Relaxed crystal structures

Dy3Os (Pnma), relaxed in r2SCAN:
{"group": "Pnma", "cell": {"a": 7.357, "b": 9.038, "c": 6.321}, "sites": [["Dy", "4c", 0.0424, 0.25, 0.1291], ["Dy", "8d", 0.1734, 0.0636, 0.6691], ["Os", "4c", 0.3842, 0.25, 0.9639]]}

Ho3Ir (Pnma), relaxed in r2SCAN:
{"group": "Pnma", "cell": {"a": 7.168, "b": 9.157, "c": 6.367}, "sites": [["Ho", "4c", 0.0375, 0.25, 0.1285], ["Ho", "8d", 0.1747, 0.0631, 0.6772], ["Ir", "4c", 0.3862, 0.25, 0.9601]]}

Er3Pt (Pnma), relaxed in r2SCAN:
{"group": "Pnma", "cell": {"a": 6.958, "b": 9.512, "c": 6.385}, "sites": [["Er", "4c", 0.027, 0.25, 0.1327], ["Er", "8d", 0.1757, 0.062, 0.6809], ["Pt", "4c", 0.3852, 0.25, 0.9496]]}

Gd3Ir (Pnma), relaxed in r2SCAN:
{"group": "Pnma", "cell": {"a": 7.158, "b": 9.776, "c": 6.416}, "sites": [["Gd", "4c", 0.0439, 0.25, 0.1514], ["Gd", "8d", 0.1717, 0.0669, 0.6741], ["Ir", "4c", 0.3801, 0.25, 0.94]]}
